Relaxed structures: R-3c LaAlO3(01-12) on Pmc21 AlGaN2(100) [wurtzite (11-20)]

1 cell of LaAlO3(01-12) on 1 of AlGaN2(100), with [01-1-1] along [001]; the film is strained by +1.6% and −4.7% in the plane and +1.4% along its normal. The learned potential PET-MAD placed the film on the substrate, for up to three pairs of terminations. DFT then relaxed up to 6 Å on each side of the interface, with the rest of the substrate held and the rest of the film rigid, and the same atoms of each slab alone.

The interface (22 Al, 12 Ga, 10 La, 24 N and 30 O atoms), relaxed in r2SCAN+rVV10:
98
Lattice="5.0877 0 0 0 5.4351 0 0 0 51.84" pbc="T T F"
N 0.616 0.947 6.752
N 3.158 4.485 6.752
Ga 2.424 0.736 6.932
Ga 4.968 4.695 6.931
Al 0.004 1.836 8.259
N 3.204 1.845 8.284
N 0.656 3.588 8.285
Al 2.545 3.597 8.258
Ga 2.541 0.906 9.885
N 0.579 0.953 9.861
N 3.122 4.481 9.861
Ga 5.083 4.528 9.885
N 3.194 1.85 11.435
Al 5.086 1.818 11.436
N 0.649 3.585 11.435
Al 2.541 3.617 11.436
N 0.58 0.944 13.004
Ga 2.542 0.915 13.004
N 3.124 4.491 13.004
Ga 5.086 4.52 13.004
Al 0 1.816 14.575
N 3.199 1.854 14.575
N 0.655 3.581 14.575
Al 2.544 3.619 14.575
N 0.58 0.944 16.145
Ga 2.542 0.915 16.145
N 3.124 4.491 16.145
Ga 5.086 4.52 16.145
Al 0 1.816 17.716
N 3.199 1.854 17.716
N 0.655 3.581 17.716
Al 2.544 3.619 17.716
N 0.588 0.933 19.266
Ga 2.545 0.909 19.284
N 3.122 4.487 19.306
Ga 5.081 4.515 19.287
Al 0 1.824 20.798
N 3.196 1.843 20.858
N 0.642 3.592 20.854
Al 2.537 3.618 20.902
N 0.591 0.936 22.38
Ga 2.541 0.887 22.436
N 3.116 4.478 22.506
Ga 5.075 4.538 22.468
Al 4.961 2.058 23.639
N 3.211 1.822 23.976
N 0.67 3.595 23.968
Al 2.489 3.577 24.122
O 2.808 4.038 25.816
La 2.73 0.956 26.195
O 1.466 2.311 27.715
O 3.998 2.318 27.734
Al 2.734 3.74 27.676
O 1.437 5.152 27.934
O 3.987 5.186 27.954
Al 0.186 1.058 28.055
O 2.717 3.609 29.712
La 0.187 3.774 29.667
La 2.733 1.055 29.819
O 0.191 1.202 29.831
O 4.071 5.039 31.569
O 1.525 5.193 31.596
Al 0.181 1.046 31.71
Al 2.723 3.759 31.668
O 3.924 2.331 31.777
O 1.381 2.476 31.783
O 0.172 0.916 33.603
La 2.718 1.044 33.605
La 0.176 3.764 33.602
O 2.722 3.892 33.603
O 1.519 2.327 35.424
O 4.061 2.48 35.43
Al 0.171 1.045 35.52
Al 2.715 3.763 35.52
O 1.371 5.048 35.61
O 3.916 5.194 35.616
La 2.71 1.046 37.435
O 0.169 1.174 37.436
O 2.706 3.634 37.436
La 0.165 3.762 37.438
O 4.053 5.044 39.257
O 1.508 5.197 39.263
Al 0.162 1.046 39.353
O 3.905 2.331 39.443
O 1.362 2.476 39.449
Al 2.705 3.763 39.353
O 0.154 0.88 41.201
La 2.696 1.035 41.23
O 2.709 3.917 41.321
La 0.155 3.749 41.352
Al 0.154 1.018 42.974
O 1.452 2.314 43.077
O 3.997 2.369 43.089
O 1.41 5.201 43.322
O 3.927 5.265 43.328
Al 2.7 3.842 43.363
La 2.699 1.316 44.865
O 2.699 3.422 45.149

The strained slab of R-3c LaAlO3(01-12) alone (10 Al, 10 La and 30 O atoms), relaxed in r2SCAN+rVV10:
50
Lattice="5.0877 0 0 0 5.4351 0 0 0 33.6" pbc="T T F"
O 2.719 4.142 7.155
La 2.716 0.837 7.45
Al 2.712 3.707 8.931
O 1.464 2.281 8.96
O 3.985 2.307 8.968
O 1.426 5.173 9.229
O 3.978 5.194 9.241
Al 0.17 1.073 9.332
La 0.17 3.785 10.948
O 2.702 3.597 10.978
La 2.716 1.06 11.083
O 0.172 1.229 11.107
O 4.055 5.045 12.839
Al 2.707 3.763 12.941
O 1.508 5.199 12.864
Al 0.164 1.057 12.982
O 3.908 2.339 13.053
O 1.365 2.485 13.059
O 0.156 0.924 14.879
La 2.702 1.052 14.881
La 0.16 3.772 14.878
O 2.707 3.9 14.879
O 1.503 2.335 16.7
O 4.045 2.488 16.706
Al 0.155 1.053 16.796
Al 2.699 3.771 16.796
O 1.355 5.056 16.886
O 3.9 5.202 16.892
La 2.694 1.054 18.711
O 0.153 1.182 18.712
O 2.69 3.642 18.712
La 0.149 3.77 18.714
O 4.037 5.052 20.533
O 1.492 5.205 20.539
Al 0.145 1.054 20.629
Al 2.689 3.771 20.629
O 3.889 2.339 20.719
O 1.346 2.485 20.725
O 0.138 0.889 22.477
La 2.68 1.043 22.506
La 0.139 3.757 22.628
O 2.693 3.925 22.597
Al 0.138 1.026 24.25
O 1.436 2.323 24.353
O 3.981 2.377 24.365
Al 2.684 3.85 24.639
O 1.394 5.209 24.598
O 3.911 5.273 24.604
La 2.683 1.324 26.141
O 2.683 3.431 26.425

The interface (22 Al, 12 Ga, 10 La, 24 N and 30 O atoms), relaxed in r2SCAN+rVV10:
98
Lattice="5.0877 0 0 0 5.4351 0 0 0 51.84" pbc="T T F"
N 3.234 1.844 6.712
N 0.689 3.591 6.712
Al 4.994 1.993 6.924
Al 2.449 3.441 6.927
Ga 2.554 0.9 8.229
Ga 0.01 4.534 8.23
N 0.597 0.937 8.28
N 3.14 4.497 8.282
N 3.195 1.841 9.846
N 0.65 3.593 9.846
Al 0.003 1.819 9.871
Al 2.546 3.615 9.872
N 0.588 0.94 11.424
Ga 2.547 0.913 11.42
Ga 0.003 4.521 11.42
N 3.132 4.494 11.424
Al 0 1.816 12.989
N 3.199 1.854 12.989
N 0.655 3.581 12.989
Al 2.544 3.619 12.989
N 0.58 0.944 14.56
Ga 2.542 0.915 14.56
N 3.124 4.491 14.56
Ga 5.086 4.52 14.56
Al 0 1.816 16.131
N 3.199 1.854 16.131
N 0.655 3.581 16.131
Al 2.544 3.619 16.131
N 0.58 0.944 17.701
Ga 2.542 0.915 17.701
N 3.124 4.491 17.701
Ga 5.086 4.52 17.701
N 3.192 1.844 19.289
Al 5.083 1.814 19.272
N 0.655 3.581 19.261
Al 2.546 3.614 19.27
N 0.577 0.953 20.836
N 3.13 4.487 20.834
Ga 5.085 4.537 20.795
Ga 2.539 0.915 20.887
Al 5.085 1.832 22.442
N 0.67 3.582 22.387
Al 2.555 3.6 22.413
N 3.197 1.843 22.482
Ga 4.983 4.742 23.667
N 0.621 0.947 23.927
N 3.163 4.491 23.925
Ga 2.497 0.887 24.087
O 2.834 1.354 25.869
La 2.761 3.689 26.215
Al 2.76 1.037 27.717
O 1.494 5.043 27.742
O 4.027 5.051 27.762
O 1.468 2.456 27.967
O 4.017 2.484 27.989
Al 0.215 3.793 28.086
O 2.745 0.907 29.742
La 0.216 1.075 29.699
La 2.762 3.789 29.847
O 0.221 3.94 29.862
O 4.1 2.338 31.599
O 1.555 2.493 31.626
Al 2.752 1.058 31.7
Al 0.21 3.782 31.74
O 3.954 5.066 31.808
O 1.411 5.212 31.814
La 0.205 1.064 33.633
O 2.752 1.192 33.634
O 0.201 3.652 33.634
La 2.748 3.78 33.636
O 1.548 5.062 35.455
O 4.091 5.215 35.461
Al 2.744 1.063 35.551
O 1.4 2.348 35.641
O 3.945 2.494 35.647
Al 0.201 3.78 35.55
O 2.735 0.934 37.467
La 0.194 1.062 37.469
La 2.74 3.782 37.466
O 0.198 3.909 37.467
O 4.082 2.344 39.288
O 1.537 2.498 39.294
Al 2.735 1.063 39.384
Al 0.191 3.781 39.384
O 3.934 5.066 39.474
O 1.391 5.212 39.48
O 0.183 3.616 41.232
La 2.726 3.77 41.261
La 0.184 1.05 41.383
O 2.738 1.217 41.352
Al 0.183 3.753 43.005
O 1.482 5.05 43.108
O 4.026 5.104 43.12
Al 2.729 1.142 43.394
O 1.439 2.502 43.353
O 3.957 2.565 43.359
La 2.728 4.051 44.896
O 2.728 0.723 45.18
